Relaxed crystal structures

KCoCl3 (Pnma), relaxed in r2SCAN+U:
{"group": "Pnma", "cell": {"a": 6.858, "b": 9.777, "c": 6.873}, "sites": [["K", "4c", 0.0365, 0.25, 0.9921], ["Co", "4b", 0, 0, 0.5], ["Cl", "4c", 0.5026, 0.25, 0.0518], ["Cl", "8d", 0.2856, 0.0261, 0.715]]}

Co3TeCl4 (I212121), relaxed in r2SCAN+U:
{"group": "I2_12_12_1", "cell": {"a": 16.458, "b": 11.566, "c": 5.767}, "sites": [["Te", "4a", 0.1583, 0, 0.25], ["Co", "4b", 0.25, 0.1343, 0], ["Co", "8d", 0.4214, 0.1265, 0.4473], ["Cl", "4a", 0.5025, 0, 0.25], ["Cl", "8d", 0.3365, 0.2409, 0.2289], ["Cl", "4c", 0, 0.25, 0.3397]]}

CsCoCl4 (P21/c), relaxed in r2SCAN+U:
{"group": "P2_1/c", "cell": {"a": 7.452, "b": 7.107, "c": 6.503, "beta": 93.88}, "sites": [["Cs", "2a", 0, 0, 0], ["Co", "2d", 0.5, 0, 0.5], ["Cl", "4e", 0.2077, 0.0582, 0.5189], ["Cl", "4e", 0.4371, 0.6608, 0.7084]]}

CoMoCl5 (Cmcm), relaxed in r2SCAN+U:
{"group": "Cmcm", "cell": {"a": 3.633, "b": 12.715, "c": 16.301}, "sites": [["Mo", "4a", 0, 0, 0], ["Co", "4c", 0, 0.0523, 0.25], ["Cl", "4c", 0, 0.6599, 0.25], ["Cl", "8f", 0, 0.935, 0.1432], ["Cl", "8f", 0, 0.6275, 0.031]]}

CoTcCl6 (C2/c), relaxed in r2SCAN+U:
{"group": "C2/c", "cell": {"a": 6.139, "b": 10.686, "c": 12.125, "beta": 90.52}, "sites": [["Co", "4e", 0, 0.1669, 0.25], ["Tc", "4e", 0, 0.5, 0.25], ["Cl", "8f", 0.1422, 0.3387, 0.3629], ["Cl", "8f", 0.1714, 0.347, 0.8624], ["Cl", "8f", 0.186, 0.0084, 0.3616]]}

NaCoMoCl6 (P312), relaxed in r2SCAN+U:
{"group": "P312", "cell": {"a": 6.349, "c": 6.118}, "sites": [["Na", "1a", 0, 0, 0], ["Co", "1d", "1/3", "2/3", 0.5], ["Mo", "1f", "2/3", "1/3", 0.5], ["Cl", "6l", 0.3551, -0.0018, 0.2746]]}

CoTcCl6 (R-3), relaxed in r2SCAN+U:
{"group": "R-3", "cell": {"a": 6.051, "c": 16.378}, "sites": [["Co", "3a", 0, 0, 0], ["Tc", "3b", 0, 0, 0.5], ["Cl", "18f", 0.6518, -0.0097, 0.2491]]}

CoTcCl6 (P4/n), relaxed in r2SCAN+U:
{"group": "P4/n", "origin": 2, "cell": {"a": 7.659, "c": 8.083}, "sites": [["Co", "2a", 0.25, 0.75, 0], ["Tc", "2c", 0.25, 0.25, 0.177], ["Cl", "2c", 0.25, 0.25, 0.4609], ["Cl", "2c", 0.25, 0.25, 0.8924], ["Cl", "8g", 0.3495, 0.5468, 0.1862]]}

TlCoCl3 (P63/mmc), relaxed in r2SCAN+U:
{"group": "P6_3/mmc", "cell": {"a": 6.941, "c": 5.932}, "sites": [["Tl", "2d", "1/3", "2/3", 0.75], ["Co", "2a", 0, 0, 0], ["Cl", "6h", 0.1622, 0.3244, 0.25]]}

TlCoCl3 (Pnma), relaxed in r2SCAN+U:
{"group": "Pnma", "cell": {"a": 6.899, "b": 9.788, "c": 6.96}, "sites": [["Tl", "4c", 0.0042, 0.25, 0.9996], ["Co", "4b", 0, 0, 0.5], ["Cl", "4c", 0.5042, 0.25, 0.0263], ["Cl", "8d", 0.2607, 0.0132, 0.7395]]}

TlCoCl3 (Pnma), relaxed in HSE06:
{"group": "Pnma", "cell": {"a": 6.944, "b": 9.88, "c": 7.003}, "sites": [["Tl", "4c", 0.0124, 0.25, 0.9983], ["Co", "4b", 0, 0, 0.5], ["Cl", "4c", 0.5025, 0.25, 0.0338], ["Cl", "8d", 0.2693, 0.0171, 0.7307]]}

CoInCl3 (Pnma), relaxed in r2SCAN+U:
{"group": "Pnma", "cell": {"a": 6.873, "b": 9.813, "c": 6.932}, "sites": [["In", "4c", 0.0093, 0.25, 0.9994], ["Co", "4b", 0, 0, 0.5], ["Cl", "4c", 0.5041, 0.25, 0.0291], ["Cl", "8d", 0.272, 0.0143, 0.7283]]}
